Relaxed structures: F-43m TiNiSn(110) on F-43m AlSb(100)

3 cells of TiNiSn(110) on 4 of AlSb(100), with [001] along [001]; the film is strained by +4.6% and −1.4% in the plane and −0.8% along its normal. The learned potential PET-MAD placed the film on the substrate, for up to three pairs of terminations. DFT then relaxed up to 6 Å on each side of the interface, with the rest of the substrate held and the rest of the film rigid, and the same atoms of each slab alone.

The interface (32 Al, 33 Ni, 32 Sb, 33 Sn and 33 Ti atoms), relaxed in r2SCAN+rVV10:
163
Lattice="4.3594 4.3594 0 -8.7189 8.7189 0 0 0 60.48" pbc="T T F"
Sb -1.899 4.371 7.803
Sb 1.915 4.372 7.797
Sb -6.259 8.73 7.803
Sb -2.444 8.731 7.797
Al 0.007 0.039 8.536
Al -4.352 4.399 8.536
Al -2.176 2.189 9.384
Al -6.535 6.549 9.384
Al -2.163 6.553 9.383
Al -6.523 10.913 9.383
Sb 0.01 2.143 10.975
Sb -4.349 6.503 10.975
Sb 0.01 6.577 10.981
Sb -4.35 10.936 10.981
Al 0 0 12.513
Al -4.359 4.359 12.513
Al 0 4.359 12.513
Al -4.359 8.719 12.513
Sb -2.18 4.359 14.055
Sb 2.18 4.359 14.055
Sb -6.539 8.719 14.055
Sb -2.18 8.719 14.055
Al -2.18 2.18 15.596
Al 2.18 2.18 15.596
Al -6.539 6.539 15.596
Al -2.18 6.539 15.596
Sb 0 2.18 17.137
Sb -4.359 6.539 17.137
Sb 0 6.539 17.137
Sb -4.359 10.899 17.137
Al 0 0 18.678
Al -4.359 4.359 18.678
Al 0 4.359 18.678
Al -4.359 8.719 18.678
Sb -2.18 4.359 20.22
Sb 2.18 4.359 20.22
Sb -6.539 8.719 20.22
Sb -2.18 8.719 20.22
Al -2.18 2.18 21.761
Al 2.18 2.18 21.761
Al -6.539 6.539 21.761
Al -2.18 6.539 21.761
Sb 0 2.18 23.302
Sb -4.359 6.539 23.302
Sb 0 6.539 23.302
Sb -4.359 10.899 23.302
Al 0 0 24.844
Al -4.359 4.359 24.844
Al 0 4.359 24.844
Al -4.359 8.719 24.844
Sb -2.157 4.369 26.337
Sb 2.12 4.376 26.376
Sb -2.17 8.605 26.363
Sb -6.509 8.838 26.467
Al -6.203 6.496 27.701
Al 2.057 6.604 27.906
Al -1.964 6.445 27.99
Al 2.045 2.303 28.131
Sb -4.18 5.926 29.38
Sb -0.307 1.847 29.552
Sb 0.06 6.885 29.66
Sb -3.389 10.609 29.77
Al 3.161 3.609 30.027
Al -4.785 8.406 30.12
Ti -0.86 8.81 31.71
Sn -0.094 3.648 31.891
Ti 2.044 5.732 31.855
Ni -0.487 6.156 31.977
Sn -2.945 6.752 32
Ni -3.368 9.242 31.998
Sn -6.096 9.576 32.043
Ni 2.405 3.39 32.199
Ti -3.875 11.709 32.203
Ti -1.597 5.116 33.942
Ni -4.113 5.537 33.895
Sn 0.56 7.342 33.931
Ni -1.26 2.637 33.962
Ti -4.506 8.133 34.023
Sn -2.255 10.25 34.03
Ti 1.289 2.266 34.099
Sn 3.474 4.507 34.146
Ni -7.058 8.436 34.111
Sn -3.061 6.603 36.036
Ni 2.364 3.36 36.131
Sn -0.184 3.732 36.074
Ti 1.995 5.926 36.086
Ni -0.512 6.28 36.054
Ti -0.859 8.792 36.061
Ni -3.398 9.16 36.076
Sn -5.94 9.545 36.115
Ti -3.779 11.7 36.103
Ti 1.302 2.272 38.14
Ni -1.24 2.636 38.14
Sn 3.48 4.448 38.139
Ti -1.605 5.178 38.14
Ni -4.146 5.542 38.14
Sn 0.573 7.354 38.139
Ti -4.511 8.085 38.14
Ni -7.052 8.449 38.14
Sn -2.333 10.26 38.139
Ni 2.393 3.363 40.207
Sn -0.153 3.721 40.206
Ti 2.028 5.905 40.207
Ni -0.513 6.269 40.207
Sn -3.06 6.628 40.206
Ti -0.878 8.811 40.207
Ni -3.419 9.175 40.207
Sn -5.966 9.534 40.206
Ti -3.784 11.717 40.207
Ti 1.302 2.272 42.274
Ni -1.24 2.636 42.274
Sn 3.48 4.448 42.273
Ti -1.605 5.178 42.274
Ni -4.146 5.542 42.274
Sn 0.573 7.354 42.273
Ti -4.511 8.085 42.274
Ni -7.052 8.449 42.274
Sn -2.333 10.26 42.273
Ni 2.393 3.363 44.341
Sn -0.153 3.721 44.34
Ti 2.028 5.905 44.341
Ni -0.513 6.269 44.341
Sn -3.06 6.628 44.34
Ti -0.878 8.811 44.341
Ni -3.419 9.175 44.341
Sn -5.966 9.534 44.34
Ti -3.784 11.717 44.341
Ti 1.302 2.272 46.408
Ni -1.24 2.636 46.408
Sn 3.48 4.448 46.407
Ti -1.605 5.178 46.408
Ni -4.146 5.542 46.408
Sn 0.573 7.354 46.407
Ti -4.511 8.085 46.408
Ni -7.052 8.449 46.408
Sn -2.333 10.26 46.407
Ni 2.391 3.359 48.449
Ni -0.515 6.265 48.449
Ni -3.422 9.171 48.449
Sn -0.155 3.719 48.477
Ti 2.029 5.905 48.45
Sn -3.062 6.626 48.477
Ti -0.877 8.811 48.45
Sn -5.968 9.532 48.477
Ti -3.783 11.718 48.45
Ni -1.248 2.628 50.547
Sn 3.488 4.457 50.487
Ni -4.154 5.535 50.547
Sn 0.581 7.363 50.487
Ni -7.06 8.441 50.547
Sn -2.325 10.27 50.487
Ti 1.293 2.262 50.558
Ti -1.613 5.169 50.558
Ti -4.519 8.075 50.558
Ni 2.355 3.324 52.436
Ni -0.551 6.23 52.436
Ni -3.457 9.136 52.436
Ti 1.935 5.812 52.453
Ti -0.971 8.718 52.453
Ti -3.878 11.624 52.453
Sn -0.169 3.706 52.697
Sn -3.075 6.612 52.697
Sn -5.981 9.518 52.697

The strained slab of F-43m TiNiSn(110) alone (33 Ni, 33 Sn and 33 Ti atoms), relaxed in r2SCAN+rVV10:
99
Lattice="4.3594 4.3594 0 -8.7189 8.7189 0 0 0 34.56" pbc="T T F"
Sn -0.172 3.728 6.86
Sn -3.078 6.634 6.86
Sn -5.984 9.54 6.86
Ni 2.391 3.384 7.132
Ti 1.956 5.856 7.084
Ni -0.515 6.29 7.132
Ti -0.95 8.762 7.084
Ni -3.422 9.197 7.132
Ti -3.856 11.668 7.084
Ti 1.301 2.294 8.992
Ni -1.267 2.632 8.992
Ti -1.606 5.2 8.992
Ni -4.173 5.538 8.992
Ti -4.512 8.106 8.992
Ni -7.08 8.445 8.992
Sn 3.494 4.487 9.078
Sn 0.587 7.393 9.078
Sn -2.319 10.299 9.078
Ni 2.384 3.377 11.103
Sn -0.167 3.733 11.07
Ti 2.009 5.908 11.097
Ni -0.522 6.283 11.103
Sn -3.073 6.639 11.07
Ti -0.897 8.814 11.097
Ni -3.429 9.19 11.103
Sn -5.979 9.546 11.07
Ti -3.804 11.721 11.097
Ti 1.297 2.291 13.146
Ni -1.244 2.655 13.146
Sn 3.475 4.467 13.145
Ti -1.609 5.198 13.146
Ni -4.15 5.562 13.146
Sn 0.569 7.374 13.145
Ti -4.515 8.104 13.146
Ni -7.057 8.468 13.146
Sn -2.337 10.28 13.145
Ni 2.389 3.382 15.213
Sn -0.158 3.741 15.213
Ti 2.024 5.924 15.213
Ni -0.517 6.288 15.213
Sn -3.064 6.647 15.213
Ti -0.882 8.831 15.213
Ni -3.424 9.195 15.213
Sn -5.97 9.553 15.213
Ti -3.789 11.737 15.213
Ti 1.297 2.291 17.28
Ni -1.244 2.655 17.28
Sn 3.475 4.467 17.28
Ti -1.609 5.198 17.28
Ni -4.15 5.562 17.28
Sn 0.569 7.374 17.28
Ti -4.515 8.104 17.28
Ni -7.057 8.468 17.28
Sn -2.337 10.28 17.28
Ni 2.389 3.382 19.347
Sn -0.158 3.741 19.347
Ti 2.024 5.924 19.347
Ni -0.517 6.288 19.347
Sn -3.064 6.647 19.347
Ti -0.882 8.831 19.347
Ni -3.424 9.195 19.347
Sn -5.97 9.553 19.347
Ti -3.789 11.737 19.347
Ti 1.297 2.291 21.414
Ni -1.244 2.655 21.414
Sn 3.475 4.467 21.414
Ti -1.609 5.198 21.414
Ni -4.15 5.562 21.414
Sn 0.569 7.374 21.414
Ti -4.515 8.104 21.414
Ni -7.057 8.468 21.414
Sn -2.337 10.28 21.414
Ni 2.387 3.378 23.455
Sn -0.16 3.739 23.483
Ti 2.025 5.925 23.456
Ni -0.52 6.284 23.455
Sn -3.066 6.645 23.483
Ti -0.881 8.831 23.456
Ni -3.426 9.191 23.455
Sn -5.972 9.552 23.483
Ti -3.788 11.737 23.456
Sn 3.483 4.477 25.493
Sn 0.577 7.383 25.493
Sn -2.329 10.289 25.493
Ti 1.289 2.282 25.564
Ni -1.252 2.648 25.554
Ti -1.617 5.188 25.564
Ni -4.158 5.554 25.554
Ti -4.524 8.094 25.564
Ni -7.064 8.46 25.554
Ni 2.351 3.343 27.442
Ni -0.555 6.25 27.442
Ni -3.462 9.156 27.442
Ti 1.931 5.831 27.459
Ti -0.976 8.737 27.459
Ti -3.882 11.644 27.459
Sn -0.173 3.725 27.703
Sn -3.079 6.632 27.703
Sn -5.986 9.538 27.703

The interface (32 Al, 33 Ni, 32 Sb, 33 Sn and 33 Ti atoms), relaxed in r2SCAN+rVV10:
163
Lattice="4.3594 4.3594 0 -8.7189 8.7189 0 0 0 60.48" pbc="T T F"
Sb 2.084 4.363 6.917
Sb -2.275 8.722 6.917
Al 2.192 2.814 8.931
Al 2.197 5.917 8.925
Al -2.167 7.173 8.931
Al -2.163 10.276 8.925
Sb 0.013 2.181 10.326
Sb -4.346 6.54 10.326
Sb 0.017 6.556 10.32
Sb -4.342 10.915 10.32
Al -4.339 4.366 11.883
Al -0.022 4.369 11.871
Al -8.699 8.725 11.883
Al -4.381 8.729 11.871
Sb -2.18 4.359 13.411
Sb 2.18 4.359 13.411
Sb -6.539 8.719 13.411
Sb -2.18 8.719 13.411
Al -2.18 2.18 14.952
Al 2.18 2.18 14.952
Al -6.539 6.539 14.952
Al -2.18 6.539 14.952
Sb 0 2.18 16.493
Sb -4.359 6.539 16.493
Sb 0 6.539 16.493
Sb -4.359 10.899 16.493
Al 0 0 18.035
Al -4.359 4.359 18.035
Al 0 4.359 18.035
Al -4.359 8.719 18.035
Sb -2.18 4.359 19.576
Sb 2.18 4.359 19.576
Sb -6.539 8.719 19.576
Sb -2.18 8.719 19.576
Al -2.18 2.18 21.117
Al 2.18 2.18 21.117
Al -6.539 6.539 21.117
Al -2.18 6.539 21.117
Sb 0 2.18 22.659
Sb -4.359 6.539 22.659
Sb 0 6.539 22.659
Sb -4.359 10.899 22.659
Al 0 0 24.2
Al -4.359 4.359 24.2
Al 0 4.359 24.2
Al -4.359 8.719 24.2
Sb -2.18 4.359 25.741
Sb 2.18 4.359 25.741
Sb -6.539 8.719 25.741
Sb -2.18 8.719 25.741
Al -2.189 6.491 27.232
Al -2.157 2.196 27.276
Al -6.476 10.881 27.332
Al -2.287 10.946 27.27
Sb -4.415 6.38 28.673
Sb 0.009 2.152 28.832
Sb -0.026 6.468 28.768
Sb -4.338 10.993 29
Al -3.637 8.57 30.148
Al -0.112 4.342 30.369
Al -0.538 8.535 30.357
Al -0.105 0.237 30.705
Sb -6.115 8.299 31.119
Sb -2.542 5.13 31.255
Sn 0.775 5.517 32.732
Sn -2.265 8.541 32.692
Ti -4.477 6.35 32.839
Ni 0.266 8.104 32.754
Ti -1.385 3.242 32.851
Ni 3.297 5.091 32.885
Sn -5.174 11.208 32.87
Ni -2.575 11.053 33.033
Ti -7.472 9.064 33.215
Ni -0.415 4.448 34.837
Sn -2.972 4.777 34.838
Ti -0.776 6.969 34.781
Ni -3.285 7.343 34.806
Ti 2.114 4.045 34.9
Ti -3.648 9.918 34.919
Sn -0.101 1.923 35.013
Sn -5.794 7.724 35.042
Ni -6.261 10.26 34.998
Sn 0.642 5.525 36.942
Ni 0.319 8.074 36.941
Sn -2.224 8.399 36.938
Ti -1.538 3.362 36.978
Ni 3.185 5.162 37.007
Ti -4.386 6.222 36.973
Ti -7.335 9.15 37.013
Ni -2.586 10.946 37.01
Sn -5.127 11.35 36.993
Sn -0.056 1.888 39.032
Ti 2.126 4.071 39.033
Ni -0.416 4.435 39.033
Sn -2.962 4.794 39.032
Ti -0.781 6.978 39.033
Ni -3.322 7.342 39.033
Sn -5.869 7.7 39.032
Ti -3.687 9.884 39.033
Ni -6.228 10.248 39.033
Ti -1.507 3.345 41.1
Ni 3.217 5.162 41.1
Sn 0.671 5.521 41.099
Ti -4.414 6.251 41.1
Ni 0.311 8.068 41.1
Sn -2.236 8.427 41.099
Ti -7.32 9.157 41.1
Ni -2.595 10.975 41.1
Sn -5.142 11.333 41.099
Sn -0.056 1.888 43.167
Ti 2.126 4.071 43.167
Ni -0.416 4.435 43.167
Sn -2.962 4.794 43.167
Ti -0.781 6.978 43.167
Ni -3.322 7.342 43.167
Sn -5.869 7.7 43.167
Ti -3.687 9.884 43.167
Ni -6.228 10.248 43.167
Ti -1.507 3.345 45.234
Ni 3.217 5.162 45.234
Sn 0.671 5.521 45.234
Ti -4.414 6.251 45.234
Ni 0.311 8.068 45.234
Sn -2.236 8.427 45.234
Ti -7.32 9.157 45.234
Ni -2.595 10.975 45.234
Sn -5.142 11.333 45.234
Sn -0.056 1.888 47.301
Ti 2.126 4.071 47.301
Ni -0.416 4.435 47.301
Sn -2.962 4.794 47.301
Ti -0.781 6.978 47.301
Ni -3.322 7.342 47.301
Sn -5.869 7.7 47.301
Ti -3.687 9.884 47.301
Ni -6.228 10.248 47.301
Ti -1.506 3.345 49.343
Ni 3.215 5.158 49.342
Ti -4.413 6.251 49.343
Ni 0.308 8.064 49.342
Ti -7.319 9.158 49.343
Ni -2.598 10.97 49.342
Sn 0.668 5.519 49.37
Sn -2.238 8.425 49.37
Sn -5.144 11.331 49.37
Sn -0.048 1.897 51.38
Ni -0.424 4.428 51.441
Sn -2.954 4.803 51.38
Ni -3.33 7.334 51.441
Sn -5.861 7.709 51.38
Ni -6.236 10.24 51.441
Ti 2.117 4.062 51.451
Ti -0.789 6.968 51.451
Ti -3.696 9.874 51.451
Ti -1.601 3.252 53.346
Ni 3.179 5.123 53.329
Ti -4.507 6.158 53.346
Ni 0.273 8.03 53.329
Ti -7.413 9.064 53.346
Ni -2.633 10.936 53.329
Sn 0.655 5.505 53.59
Sn -2.251 8.412 53.59
Sn -5.157 11.318 53.59
